Relaxed crystal structures

Zr32C16O12Cl (P2/m), no spin, relaxed in r2SCAN:
{"group": "P2/m", "cell": {"a": 9.342, "b": 9.38, "c": 9.353, "beta": 89.86}, "sites": [["Cl", "1a", 0, 0, 0], ["Zr", "2i", 0, 0.2704, 0], ["Zr", "2j", 0.5, 0.2431, 0], ["Zr", "2k", 0, 0.2425, 0.5], ["Zr", "2l", 0.5, 0.2575, 0.5], ["Zr", "4o", 0.7484, 0.2412, 0.2525], ["Zr", "4o", 0.2502, 0.2606, 0.2509], ["Zr", "2n", 0.2468, 0.5, 0.0012], ["Zr", "2m", 0.7313, 0, 0.0045], ["Zr", "2n", 0.7459, 0.5, 0.5003], ["Zr", "2m", 0.2484, 0, 0.4997], ["Zr", "2n", 0.0062, 0.5, 0.2428], ["Zr", "2m", 0.5042, 0, 0.2447], ["Zr", "2n", 0.5067, 0.5, 0.7406], ["Zr", "2m", 0.0104, 0, 0.7289], ["C", "1b", 0, 0.5, 0], ["C", "1d", 0.5, 0, 0], ["C", "1c", 0, 0, 0.5], ["C", "1h", 0.5, 0.5, 0.5], ["C", "2m", 0.7483, 0, 0.251], ["C", "2n", 0.2502, 0.5, 0.2503], ["C", "4o", 0.2508, 0.2508, -0.0013], ["C", "4o", 0.2502, 0.2504, 0.4991], ["O", "2n", 0.7477, 0.5, 0.249], ["O", "2m", 0.2437, 0, 0.2456], ["O", "4o", 0.0003, 0.2472, 0.2482], ["O", "4o", 0.5, 0.2518, 0.2495]]}

Zr16BeBC8O6 (P2/m), no spin, relaxed in r2SCAN:
{"group": "P2/m", "cell": {"a": 9.406, "b": 9.417, "c": 6.624, "beta": 135.12}, "sites": [["Zr", "2i", 0, 0.2503, 0], ["Zr", "2j", 0.5, 0.2573, 0], ["Zr", "2k", 0, 0.2592, 0.5], ["Zr", "2l", 0.5, 0.2386, 0.5], ["Zr", "2m", 0.241, 0, -0.0053], ["Zr", "2n", 0.7478, 0.5, -0.0019], ["Zr", "2m", 0.2516, 0, 0.4883], ["Zr", "2n", 0.7573, 0.5, 0.4981], ["C", "1a", 0, 0, 0], ["C", "1e", 0.5, 0.5, 0], ["C", "1f", 0, 0.5, 0.5], ["C", "1g", 0.5, 0, 0.5], ["C", "4o", 0.2499, 0.2506, 0.0006], ["O", "1c", 0, 0, 0.5], ["O", "1h", 0.5, 0.5, 0.5], ["O", "4o", 0.2491, 0.2517, 0.4974], ["B", "1b", 0, 0.5, 0], ["Be", "1d", 0.5, 0, 0]]}

Zr8C4O3 (C2/m), relaxed in PBEsol:
{"group": "C2/m", "cell": {"a": 9.214, "b": 9.241, "c": 6.51, "beta": 134.85}, "sites": [["Zr", "4g", 0, 0.2433, 0], ["Zr", "4h", 0, 0.2576, 0.5], ["Zr", "4i", 0.247, 0, 0.0013], ["Zr", "4i", 0.2472, 0, 0.4849], ["C", "2a", 0, 0, 0], ["C", "2d", 0, 0.5, 0.5], ["C", "4e", 0.25, 0.25, 0], ["O", "2c", 0, 0, 0.5], ["O", "4f", 0.25, 0.25, 0.5]]}
